Relaxed structures: P63/mmc Ti(0001) on Fm-3m ScAs(100)

12 cells of Ti(0001) on 6 of ScAs(100), with [11-20] along [01-3]; the film is strained by +3.8% and −3.1% in the plane and −0.5% along its normal. The learned potential PET-MAD placed the film on the substrate, for up to three pairs of terminations. DFT then relaxed up to 6 Å on each side of the interface, with the rest of the substrate held and the rest of the film rigid, and the same atoms of each slab alone.

The interface (As30Sc30Ti60), relaxed in r2SCAN+rVV10:
120
Lattice="3.868 7.7361 0 -7.7361 7.7361 0 0 0 35.84" pbc="T T F"
As -1.932 1.936 6.713
As -5.8 5.804 6.713
As -1.932 5.804 6.713
As 1.936 5.804 6.713
As -5.8 9.672 6.713
As -1.932 9.672 6.713
Sc -0.002 0.005 6.893
Sc -3.87 3.873 6.893
Sc -0.002 3.873 6.893
Sc -3.87 7.741 6.893
Sc -0.002 7.741 6.893
Sc -3.87 11.609 6.893
As -0.001 0.001 9.533
Sc -1.934 1.936 9.511
As -3.869 3.869 9.533
As -0.001 3.869 9.533
Sc -5.802 5.804 9.511
Sc -1.934 5.804 9.511
Sc 1.934 5.804 9.511
As -3.869 7.737 9.533
As -0.001 7.737 9.533
Sc -5.802 9.672 9.511
Sc -1.934 9.672 9.511
As -3.869 11.605 9.533
Sc 0 0 12.25
As -1.934 1.934 12.25
Sc -3.868 3.868 12.25
Sc 0 3.868 12.25
As -5.802 5.802 12.25
As -1.934 5.802 12.25
As 1.934 5.802 12.25
Sc -3.868 7.736 12.25
Sc 0 7.736 12.25
As -5.802 9.67 12.25
As -1.934 9.67 12.25
Sc -3.868 11.604 12.25
As 3.861 7.734 14.939
Sc 1.929 9.668 14.924
As -3.863 3.867 14.954
As -0.018 3.867 14.963
Sc -1.941 5.814 14.978
Sc 1.936 5.789 14.978
As -3.878 7.74 14.965
As 0.011 7.735 14.974
Sc -5.814 9.676 14.974
Sc -1.925 9.661 14.979
As -3.859 11.599 14.961
Sc -1.934 13.535 14.96
Sc -3.838 3.862 17.543
Sc 3.829 7.723 17.516
Sc -0.05 3.915 17.563
Sc 0.031 7.686 17.584
Sc -3.871 7.836 17.568
Sc -3.867 11.483 17.56
As 1.983 5.794 17.939
As -5.931 9.642 17.94
As -2.007 5.806 17.98
As -1.811 9.684 17.971
As -1.927 13.524 18.037
As 1.929 9.671 18.235
Ti -3.82 13.29 19.891
Ti -3.944 6.068 19.979
Ti -6.019 7.724 20.035
Ti -0.02 2.163 20.127
Ti -2.122 4.062 20.141
Ti 2.173 7.507 20.107
Ti -1.77 11.6 20.09
Ti 1.122 4.779 20.243
Ti 0.053 9.399 20.189
Ti -4.888 10.422 20.216
Ti -1.1 6.762 20.303
Ti -2.856 8.901 20.259
Ti -7.544 8.089 22.33
Ti -4.6 8.291 22.348
Ti -1.965 13.464 22.31
Ti -1.397 2.778 22.41
Ti -2.867 5.786 22.419
Ti -3.25 10.837 22.371
Ti -0.311 10.999 22.361
Ti -4.964 13.274 22.384
Ti 1.431 2.961 22.467
Ti -0.121 5.413 22.465
Ti 1.165 8.008 22.476
Ti -1.546 8.365 22.484
Ti -1.086 1.391 24.698
Ti -2.698 3.97 24.698
Ti 0.203 3.97 24.698
Ti -4.309 6.548 24.698
Ti -1.409 6.549 24.698
Ti 1.492 6.549 24.698
Ti -5.921 9.127 24.698
Ti -3.02 9.127 24.698
Ti -0.119 9.127 24.698
Ti -4.632 11.706 24.698
Ti -1.731 11.706 24.698
Ti -3.342 14.285 24.698
Ti -1.317 3.076 27.041
Ti -2.929 5.654 27.041
Ti -0.028 5.654 27.041
Ti -7.442 8.233 27.041
Ti -4.541 8.233 27.041
Ti -1.64 8.233 27.041
Ti 1.261 8.233 27.041
Ti -6.152 10.812 27.041
Ti -3.251 10.812 27.041
Ti -0.35 10.812 27.041
Ti -4.863 13.391 27.041
Ti -1.962 13.39 27.041
Ti -1.129 1.387 29.203
Ti -2.741 3.965 29.203
Ti 0.16 3.965 29.203
Ti -4.353 6.544 29.203
Ti -1.452 6.544 29.203
Ti 1.45 6.544 29.203
Ti -5.964 9.123 29.203
Ti -3.063 9.123 29.203
Ti -0.162 9.123 29.203
Ti -4.675 11.701 29.203
Ti -1.774 11.701 29.203
Ti -3.385 14.28 29.203

The strained slab of P63/mmc Ti(0001) alone (Ti60), relaxed in r2SCAN+rVV10:
60
Lattice="3.868 7.7361 0 -7.7361 7.7361 0 0 0 22.4" pbc="T T F"
Ti -0.831 1.442 6.729
Ti -2.442 4.018 6.733
Ti 0.459 4.021 6.732
Ti -4.054 6.599 6.731
Ti -1.153 6.598 6.729
Ti 1.748 6.599 6.732
Ti -5.666 9.178 6.732
Ti -2.765 9.178 6.733
Ti 0.136 9.177 6.731
Ti -4.376 11.757 6.73
Ti -1.475 11.756 6.731
Ti -3.087 14.335 6.734
Ti -1.054 3.099 8.873
Ti -5.567 5.678 8.873
Ti -2.667 5.679 8.872
Ti 0.233 5.68 8.872
Ti -7.181 8.259 8.872
Ti -4.28 8.257 8.873
Ti -1.377 8.255 8.872
Ti 1.524 8.259 8.872
Ti -5.889 10.837 8.872
Ti -2.99 10.837 8.872
Ti -0.089 10.835 8.872
Ti -4.601 13.414 8.873
Ti -0.796 1.448 11.202
Ti -2.408 4.026 11.202
Ti 0.493 4.026 11.202
Ti -4.019 6.605 11.202
Ti -1.119 6.605 11.202
Ti 1.782 6.605 11.202
Ti -5.631 9.184 11.202
Ti -2.73 9.184 11.202
Ti 0.171 9.184 11.202
Ti -4.342 11.762 11.202
Ti -1.441 11.762 11.202
Ti -3.052 14.341 11.202
Ti -1.027 3.132 13.545
Ti -5.54 5.711 13.545
Ti -2.639 5.711 13.545
Ti 0.262 5.711 13.545
Ti -7.152 8.29 13.545
Ti -4.251 8.29 13.545
Ti -1.35 8.29 13.545
Ti 1.551 8.29 13.545
Ti -5.862 10.868 13.545
Ti -2.961 10.868 13.545
Ti -0.06 10.868 13.545
Ti -4.573 13.447 13.545
Ti -0.839 1.443 15.707
Ti -2.451 4.022 15.707
Ti 0.45 4.022 15.707
Ti -4.062 6.6 15.707
Ti -1.162 6.6 15.707
Ti 1.74 6.6 15.707
Ti -5.674 9.179 15.707
Ti -2.773 9.179 15.707
Ti 0.128 9.179 15.707
Ti -4.385 11.758 15.707
Ti -1.484 11.758 15.707
Ti -3.095 14.337 15.707
